Relaxed point defects in CaTa2O6 (Pnma)

Each is one defect in a periodic cell, named by the atoms that it adds and removes. Nearby atoms may have rearranged, and its site needn't be the most stable one. Unless it was free, the lattice is the bulk crystal's, which may come from another functional.

One interstitial H atom (Ca8HO48Ta16, charge +1), loosely relaxed in r2SCAN:
73
Lattice="0 7.505 -5.3625 0 7.505 5.3625 11.0953 0 0" pbc="T T T"
Ta 1.556 7.429 -5.149
O 7.89 7.971 -4.665
O 10.83 7.818 -4.133
O 5.274 7.813 -3.91
O 6.902 5.628 -3.542
O 2.346 7.978 -3.386
O 3.912 5.628 -2.978
Ca 10.602 5.628 -2.895
Ta 7.103 7.467 -2.884
Ta 3.974 3.723 -2.483
Ta 3.973 7.536 -2.483
Ca 0.435 9.4 -2.481
Ta 3.977 11.189 -2.468
O 7.144 9.386 -2.384
O 8.74 4.209 -1.981
O 8.741 7.049 -1.982
O 8.734 11.712 -1.981
O 4.173 9.379 -1.802
O 5.797 4.058 -1.454
O 5.796 7.2 -1.454
O 5.782 11.586 -1.463
O 0.276 4.104 -1.209
O 0.276 7.152 -1.209
O 0.261 11.573 -1.224
O 9.751 1.883 -0.861
O 9.752 9.373 -0.861
O 3.181 4.214 -0.694
O 3.18 7.041 -0.694
O 3.18 11.73 -0.696
O 1.623 1.856 -0.332
O 1.622 9.4 -0.331
Ca 6 1.881 -0.215
Ta 9.509 3.715 -0.203
Ta 9.509 7.539 -0.202
Ca 6 9.376 -0.215
Ta 9.519 11.213 -0.199
Ta 1.564 3.687 0.166
Ca 5.089 5.628 0.214
Ta 1.564 7.568 0.164
Ta 1.556 11.332 0.214
Ca 5.088 13.133 0.227
O 9.476 5.628 0.302
O 9.479 13.133 0.29
O 7.891 3.291 0.699
O 7.892 7.967 0.7
O 7.89 10.792 0.697
O 1.349 13.133 0.907
O 1.511 5.628 1.051
O 10.849 3.467 1.219
O 10.849 7.79 1.219
O 10.83 10.944 1.231
O 5.269 3.457 1.455
O 5.269 7.798 1.455
O 5.274 10.948 1.453
H 2.341 5.629 1.656
O 6.899 5.628 1.811
O 2.351 3.269 1.971
O 2.349 7.985 1.972
O 2.347 10.782 1.976
O 3.768 5.628 2.329
Ta 7.102 3.795 2.48
Ca 10.575 5.628 2.485
Ta 7.102 7.461 2.48
Ta 7.102 11.294 2.479
Ta 3.976 7.574 2.896
Ca 0.435 9.36 2.883
O 7.143 9.376 2.978
O 8.735 7.052 3.381
O 4.172 9.383 3.56
O 5.782 7.177 3.9
O 0.262 7.187 4.139
O 3.18 7.03 4.666
Ta 9.519 7.546 5.164

One interstitial H atom (Ca8HO48Ta16, charge -1), loosely relaxed in r2SCAN:
73
Lattice="0 7.505 -5.3625 0 7.505 5.3625 11.0953 0 0" pbc="T T T"
Ta 1.583 7.461 -5.139
O 7.923 7.972 -4.667
O 10.833 7.787 -4.125
O 5.311 7.827 -3.915
O 6.925 5.638 -3.571
O 2.339 7.902 -3.346
O 3.978 5.641 -3.053
O 2.104 10.622 -3.104
Ca 10.671 5.585 -2.885
Ta 7.124 7.466 -2.892
Ta 3.898 11.234 -2.647
Ta 3.962 3.746 -2.52
Ta 4.001 7.556 -2.482
Ca 0.362 9.318 -2.433
O 7.193 9.373 -2.386
O 8.752 4.218 -1.992
O 8.754 7.043 -1.98
O 8.733 11.722 -1.967
O 4.198 9.393 -1.893
O 5.796 4.087 -1.47
O 5.818 7.19 -1.452
O 5.787 11.545 -1.507
O 0.289 4.045 -1.15
O 0.264 7.162 -1.206
O 0.225 11.568 -1.224
O 2.997 4.266 -0.963
O 9.759 1.867 -0.871
O 9.724 9.372 -0.846
O 3.173 11.716 -0.774
O 3.207 7.042 -0.687
O 1.59 9.356 -0.305
Ca 5.986 9.419 -0.261
O 1.668 1.881 -0.205
Ca 6.068 1.887 -0.239
Ta 9.592 3.714 -0.216
Ta 9.531 7.529 -0.186
Ta 9.536 11.215 -0.191
Ta 1.586 11.293 0.148
Ca 5.077 5.637 0.223
Ta 1.57 7.469 0.216
Ca 5.089 13.104 0.159
O 9.476 5.631 0.315
O 9.484 13.134 0.298
Ta 1.658 3.784 0.398
O 7.936 3.295 0.693
O 7.896 7.975 0.689
O 7.896 10.796 0.692
O 1.357 5.639 0.948
O 1.368 13.113 0.856
H 3.349 4.214 1.04
O 10.837 7.821 1.242
O 10.832 10.946 1.242
O 10.828 3.451 1.268
O 5.348 3.404 1.411
O 5.323 10.954 1.41
O 5.295 7.837 1.454
O 6.903 5.641 1.807
O 2.387 10.748 1.883
O 2.369 7.978 1.993
Ta 7.115 3.786 2.465
Ca 10.606 5.625 2.478
O 4.014 5.689 2.499
Ta 7.123 7.475 2.468
Ta 7.107 11.307 2.465
Ta 4.004 7.596 2.907
Ca 0.521 9.434 2.94
O 7.188 9.394 2.97
O 8.753 7.043 3.371
O 4.212 9.42 3.569
O 5.846 7.24 3.924
O 0.286 7.208 4.139
O 3.217 7.073 4.691
Ta 9.546 7.538 5.155

One interstitial H atom (Ca16HO96Ta32, atomic moments summing to 0.8 μB), loosely relaxed in r2SCAN:
145
Lattice="0 -7.505 -10.725 0 7.505 -10.725 11.0953 -7.505 0" pbc="T T T"
O 10.844 -7.194 -20.226
O 5.279 -4.049 -19.998
Ta 7.115 -3.716 -18.987
O 3.911 -1.871 -19.014
O 7.162 -5.63 -18.491
Ta 3.981 -3.801 -18.55
O 8.732 -7.967 -18.074
H 1.995 0.145 -18.016
O 5.822 -3.455 -17.544
O 0.22 -0.35 -17.337
O 9.735 -5.627 -16.968
O 3.207 -3.314 -16.772
O 3.408 -0.52 -16.587
O 1.604 1.89 -16.38
Ta 9.532 -7.466 -16.286
Ca 6.021 -5.634 -16.314
Ta 9.524 -3.791 -16.298
Ta 1.628 -0.034 -15.979
Ta 1.567 -3.705 -15.879
O 9.47 -9.383 -15.792
Ca 5.152 -1.913 -15.838
O 7.903 -7.038 -15.386
O 7.899 -4.214 -15.391
O 1.367 -1.863 -15.265
O 10.833 -11.557 -14.859
O 10.865 -7.202 -14.897
O 10.828 -4.056 -14.862
O 5.288 -7.197 -14.636
O 5.291 -4.067 -14.627
O 5.313 0.314 -14.62
O 6.904 -9.381 -14.281
O 6.924 -1.881 -14.256
O 2.374 0.459 -14.15
O 2.351 -4.205 -14.096
O 2.354 3.296 -14.104
O 3.952 -1.881 -13.686
Ca 10.66 -9.366 -13.65
Ta 7.115 -7.548 -13.611
Ta 7.119 -3.723 -13.602
Ca 10.622 -1.875 -13.631
Ta 7.118 -0.035 -13.604
Ta 3.983 -7.468 -13.204
Ca 0.465 -5.623 -13.19
Ta 3.983 -3.795 -13.194
Ta 3.975 0.042 -13.22
Ca 0.485 1.863 -13.209
O 7.169 -5.636 -13.103
O 8.75 -10.786 -12.722
O 8.754 -7.969 -12.725
O 8.752 -3.293 -12.713
O 8.755 -0.459 -12.708
O 4.189 -5.633 -12.53
O 4.186 1.877 -12.536
O 5.812 -7.816 -12.174
O 5.816 -3.454 -12.17
O 5.821 -0.302 -12.171
O 0.271 -3.437 -11.958
O 0.273 -0.303 -11.962
O 0.27 4.063 -11.954
O 9.743 -13.129 -11.599
O 9.748 -5.628 -11.611
O 3.195 -7.98 -11.432
O 3.197 -3.292 -11.415
O 3.19 -0.456 -11.433
O 3.196 4.218 -11.417
O 1.61 -5.626 -11.028
O 1.618 1.88 -11.017
Ta 9.528 -11.289 -10.948
Ta 9.538 -7.463 -10.947
Ca 5.997 -5.639 -10.94
Ta 9.533 -3.796 -10.939
Ta 9.531 0.043 -10.935
Ca 6.005 1.875 -10.949
Ca 5.064 -9.371 -10.487
Ta 1.565 -7.546 -10.541
Ta 1.566 -3.71 -10.518
Ca 5.077 -1.873 -10.511
Ta 1.572 -0.032 -10.522
Ta 1.566 3.798 -10.515
O 9.48 -9.375 -10.442
O 9.484 -1.876 -10.44
O 7.899 -7.039 -10.052
O 7.903 -11.718 -10.043
O 7.903 -4.217 -10.036
O 7.904 0.462 -10.034
O 1.362 -1.875 -9.857
O 1.361 5.633 -9.845
O 10.827 -11.555 -9.501
O 10.831 -7.195 -9.505
O 10.832 -4.061 -9.498
O 5.276 -4.072 -9.269
O 5.279 0.303 -9.274
O 5.274 -7.207 -9.227
O 6.906 -9.381 -8.924
O 6.902 -1.88 -8.927
O 2.43 -6.999 -8.819
O 2.347 -4.217 -8.735
O 2.357 0.459 -8.739
O 2.356 3.289 -8.736
Ca 10.629 -9.373 -8.273
Ta 7.128 -7.541 -8.274
Ta 7.11 -3.715 -8.259
O 3.933 -1.885 -8.333
Ca 10.606 -1.892 -8.277
Ta 7.114 -0.044 -8.256
Ca 0.416 -5.581 -7.838
O 7.168 -5.63 -7.761
Ta 3.977 -3.797 -7.834
Ta 3.983 0.031 -7.834
Ca 0.467 1.875 -7.821
Ta 4.021 -7.486 -7.731
O 8.742 -10.799 -7.357
O 8.75 -7.966 -7.361
O 8.736 -3.291 -7.351
O 4.194 1.868 -7.17
O 4.184 -5.63 -7.134
O 5.849 -7.815 -6.804
O 5.811 -3.449 -6.819
O 5.814 -0.311 -6.816
O 0.26 -3.44 -6.596
O 0.266 -0.307 -6.594
O 0.262 4.052 -6.596
O 9.734 -5.628 -6.239
O 3.191 -3.286 -6.057
O 3.195 -0.467 -6.055
O 1.613 1.873 -5.656
Ta 9.529 -7.465 -5.574
Ca 6.037 -5.626 -5.575
Ta 9.53 -3.79 -5.572
Ta 1.561 -3.695 -5.151
Ta 1.566 -0.031 -5.158
O 9.474 -9.381 -5.077
Ca 5.085 -1.88 -5.141
O 7.908 -7.044 -4.665
O 7.902 -4.217 -4.668
O 1.352 -1.87 -4.482
O 10.83 -7.195 -4.138
O 5.287 -4.061 -3.908
O 2.355 0.468 -3.378
O 3.933 -1.876 -2.979
Ta 7.115 -3.711 -2.888
Ta 3.983 -3.792 -2.471
O 7.174 -5.622 -2.381
O 5.812 -3.442 -1.452
O 0.263 -0.307 -1.243
